Relaxed structures: Zn3Ga2Se6

A uniaxial stress strained Zn3Ga2Se6 along [0001]. Positive strain is tensile. Indices refer to the conventional cell of the ordered crystal (R3). The atoms and the rest of the lattice relaxed, so that the only stress is the imposed one.

Zn3Ga2Se6 (R3), relaxed in LDA (GPAW):
{"group": "R3", "cell": {"a": 6.711, "c": 19.002}, "sites": [["Ga", "3a", 0, 0, 0.5005], ["Ga", "3a", 0, 0, 0.8353], ["Se", "3a", 0, 0, 0.0544], ["Se", "3a", 0, 0, 0.3727], ["Se", "3a", 0, 0, 0.7075], ["Se", "9b", 0.0004, 0.3148, 0.2061], ["Zn", "9b", 0.0238, 0.3527, 0.666]]}

Zn3Ga2Se6 (R3), relaxed in SG4 (VASP):
{"group": "R3", "cell": {"a": 6.804, "c": 19.174}, "sites": [["Ga", "3a", 0, 0, 0.1646], ["Ga", "3a", 0, 0, 0.5002], ["Se", "3a", 0, 0, 0.2918], ["Se", "3a", 0, 0, 0.6274], ["Se", "3a", 0, 0, 0.9446], ["Se", "9b", 0.0129, 0.3456, 0.461], ["Zn", "9b", 0.0057, 0.313, 0.0005]]}

Zn3Ga2Se6 (R3), -1% uniaxial strain along [0001], relaxed in r2SCAN (our DFT code):
{"group": "R3", "cell": {"a": 6.882, "c": 19.164}, "sites": [["Ga", "3a", 0, 0, 0.4994], ["Ga", "3a", 0, 0, 0.8353], ["Se", "3a", 0, 0, 0.0531], ["Se", "3a", 0, 0, 0.3722], ["Se", "3a", 0, 0, 0.7084], ["Se", "9b", 0.001, 0.3302, 0.2059], ["Zn", "9b", 0.0248, 0.3522, 0.667]]}

Zn3Ga2Se6 (R3), -1% uniaxial strain along [0001], relaxed in PBEsol (our DFT code):
{"group": "R3", "cell": {"a": 6.823, "c": 19.013}, "sites": [["Ga", "3a", 0, 0, 0.1646], ["Ga", "3a", 0, 0, 0.4999], ["Se", "3a", 0, 0, 0.2925], ["Se", "3a", 0, 0, 0.6279], ["Se", "3a", 0, 0, 0.9447], ["Se", "9b", 0.0121, 0.3449, 0.4612], ["Zn", "9b", 0.0052, 0.3131, 0]]}

Zn3Ga2Se6 (R3), -1% uniaxial strain along [0001], relaxed in LDA (GPAW):
{"group": "R3", "cell": {"a": 6.726, "c": 18.812}, "sites": [["Ga", "3a", 0, 0, 0.1645], ["Ga", "3a", 0, 0, 0.4992], ["Se", "3a", 0, 0, 0.2932], ["Se", "3a", 0, 0, 0.6278], ["Se", "3a", 0, 0, 0.9449], ["Se", "9b", 0.0185, 0.3516, 0.4609], ["Zn", "9b", 0.0042, 0.3134, 0.0002]]}

Zn3Ga2Se6 (R3), -1% uniaxial strain along [0001], relaxed in SG4 (VASP):
{"group": "R3", "cell": {"a": 6.82, "c": 18.982}, "sites": [["Ga", "3a", 0, 0, 0.5001], ["Ga", "3a", 0, 0, 0.8355], ["Se", "3a", 0, 0, 0.0562], ["Se", "3a", 0, 0, 0.372], ["Se", "3a", 0, 0, 0.7074], ["Se", "9b", 0.0005, 0.3214, 0.2053], ["Zn", "9b", 0.0264, 0.3543, 0.6667]]}

Zn3Ga2Se6 (R3), +1% uniaxial strain along [0001], relaxed in r2SCAN (our DFT code):
{"group": "R3", "cell": {"a": 6.853, "c": 19.551}, "sites": [["Ga", "3a", 0, 0, 0.499], ["Ga", "3a", 0, 0, 0.8353], ["Se", "3a", 0, 0, 0.0515], ["Se", "3a", 0, 0, 0.3734], ["Se", "3a", 0, 0, 0.7098], ["Se", "9b", 0.0014, 0.3297, 0.2065], ["Zn", "9b", 0.0238, 0.3507, 0.6662]]}

Zn3Ga2Se6 (R3), +1% uniaxial strain along [0001], relaxed in PBEsol (our DFT code):
{"group": "R3", "cell": {"a": 6.793, "c": 19.397}, "sites": [["Ga", "3a", 0, 0, 0.4996], ["Ga", "3a", 0, 0, 0.8353], ["Se", "3a", 0, 0, 0.0537], ["Se", "3a", 0, 0, 0.3732], ["Se", "3a", 0, 0, 0.7089], ["Se", "9b", 0.0009, 0.3213, 0.2062], ["Zn", "9b", 0.0245, 0.3521, 0.6659]]}

Zn3Ga2Se6 (R3), +1% uniaxial strain along [0001], relaxed in LDA (GPAW):
{"group": "R3", "cell": {"a": 6.697, "c": 19.192}, "sites": [["Ga", "3a", 0, 0, 0.5002], ["Ga", "3a", 0, 0, 0.8353], ["Se", "3a", 0, 0, 0.0537], ["Se", "3a", 0, 0, 0.3732], ["Se", "3a", 0, 0, 0.7082], ["Se", "9b", 0.0006, 0.3148, 0.2065], ["Zn", "9b", 0.0234, 0.352, 0.6656]]}

Zn3Ga2Se6 (R3), +1% uniaxial strain along [0001], relaxed in SG4 (VASP):
{"group": "R3", "cell": {"a": 6.789, "c": 19.365}, "sites": [["Ga", "3a", 0, 0, 0.4995], ["Ga", "3a", 0, 0, 0.8354], ["Se", "3a", 0, 0, 0.0546], ["Se", "3a", 0, 0, 0.3731], ["Se", "3a", 0, 0, 0.7089], ["Se", "9b", 0.0009, 0.3209, 0.206], ["Zn", "9b", 0.0256, 0.3529, 0.6658]]}

Zn3Ga2Se6 (R3), +2% uniaxial strain along [0001], relaxed in r2SCAN (our DFT code):
{"group": "R3", "cell": {"a": 6.84, "c": 19.745}, "sites": [["Ga", "3a", 0, 0, 0.4988], ["Ga", "3a", 0, 0, 0.8353], ["Se", "3a", 0, 0, 0.0506], ["Se", "3a", 0, 0, 0.3739], ["Se", "3a", 0, 0, 0.7104], ["Se", "9b", 0.0016, 0.3296, 0.2068], ["Zn", "9b", 0.0232, 0.3498, 0.6658]]}

Zn3Ga2Se6 (R3), +2% uniaxial strain along [0001], relaxed in PBEsol (our DFT code):
{"group": "R3", "cell": {"a": 6.78, "c": 19.589}, "sites": [["Ga", "3a", 0, 0, 0.1647], ["Ga", "3a", 0, 0, 0.5006], ["Se", "3a", 0, 0, 0.2904], ["Se", "3a", 0, 0, 0.6263], ["Se", "3a", 0, 0, 0.9472], ["Se", "9b", 0.0132, 0.3454, 0.4601], ["Zn", "9b", 0.006, 0.3154, 0.0012]]}

Zn3Ga2Se6 (R3), +2% uniaxial strain along [0001], relaxed in LDA (GPAW):
{"group": "R3", "cell": {"a": 6.684, "c": 19.382}, "sites": [["Ga", "3a", 0, 0, 0.1648], ["Ga", "3a", 0, 0, 0.5001], ["Se", "3a", 0, 0, 0.2911], ["Se", "3a", 0, 0, 0.6263], ["Se", "3a", 0, 0, 0.9472], ["Se", "9b", 0.0194, 0.3518, 0.4598], ["Zn", "9b", 0.005, 0.3155, 0.0014]]}

Zn3Ga2Se6 (R3), +2% uniaxial strain along [0001], relaxed in SG4 (VASP):
{"group": "R3", "cell": {"a": 6.776, "c": 19.557}, "sites": [["Ga", "3a", 0, 0, 0.4993], ["Ga", "3a", 0, 0, 0.8354], ["Se", "3a", 0, 0, 0.0537], ["Se", "3a", 0, 0, 0.3736], ["Se", "3a", 0, 0, 0.7096], ["Se", "9b", 0.0012, 0.3209, 0.2064], ["Zn", "9b", 0.0251, 0.3521, 0.6654]]}

Zn3Ga2Se6 (R3), +2% uniaxial strain along [0001], other dimensions held, relaxed in r2SCAN (our DFT code):
{"group": "R3", "cell": {"a": 6.867, "c": 19.745}, "sites": [["Ga", "3a", 0, 0, 0.4987], ["Ga", "3a", 0, 0, 0.8353], ["Se", "3a", 0, 0, 0.0503], ["Se", "3a", 0, 0, 0.3737], ["Se", "3a", 0, 0, 0.7104], ["Se", "9b", 0.0017, 0.3315, 0.2068], ["Zn", "9b", 0.0233, 0.3498, 0.666]]}

Zn3Ga2Se6 (R3), +2% uniaxial strain along [0001], other dimensions held, relaxed in PBEsol (our DFT code):
{"group": "R3", "cell": {"a": 6.807, "c": 19.589}, "sites": [["Ga", "3a", 0, 0, 0.1646], ["Ga", "3a", 0, 0, 0.5007], ["Se", "3a", 0, 0, 0.2904], ["Se", "3a", 0, 0, 0.6266], ["Se", "3a", 0, 0, 0.9475], ["Se", "9b", 0.0114, 0.3435, 0.4601], ["Zn", "9b", 0.0063, 0.3156, 0.001]]}

Zn3Ga2Se6 (R3), +2% uniaxial strain along [0001], other dimensions held, relaxed in LDA (GPAW):
{"group": "R3", "cell": {"a": 6.711, "c": 19.382}, "sites": [["Ga", "3a", 0, 0, 0.1647], ["Ga", "3a", 0, 0, 0.5002], ["Se", "3a", 0, 0, 0.2911], ["Se", "3a", 0, 0, 0.6266], ["Se", "3a", 0, 0, 0.9475], ["Se", "9b", 0.0176, 0.3499, 0.4598], ["Zn", "9b", 0.0052, 0.3157, 0.0012]]}

Zn3Ga2Se6 (R3), +2% uniaxial strain along [0001], other dimensions held, relaxed in SG4 (VASP):
{"group": "R3", "cell": {"a": 6.804, "c": 19.557}, "sites": [["Ga", "3a", 0, 0, 0.1646], ["Ga", "3a", 0, 0, 0.5008], ["Se", "3a", 0, 0, 0.2904], ["Se", "3a", 0, 0, 0.6267], ["Se", "3a", 0, 0, 0.9466], ["Se", "9b", 0.0116, 0.3437, 0.4603], ["Zn", "9b", 0.0066, 0.3148, 0.001]]}
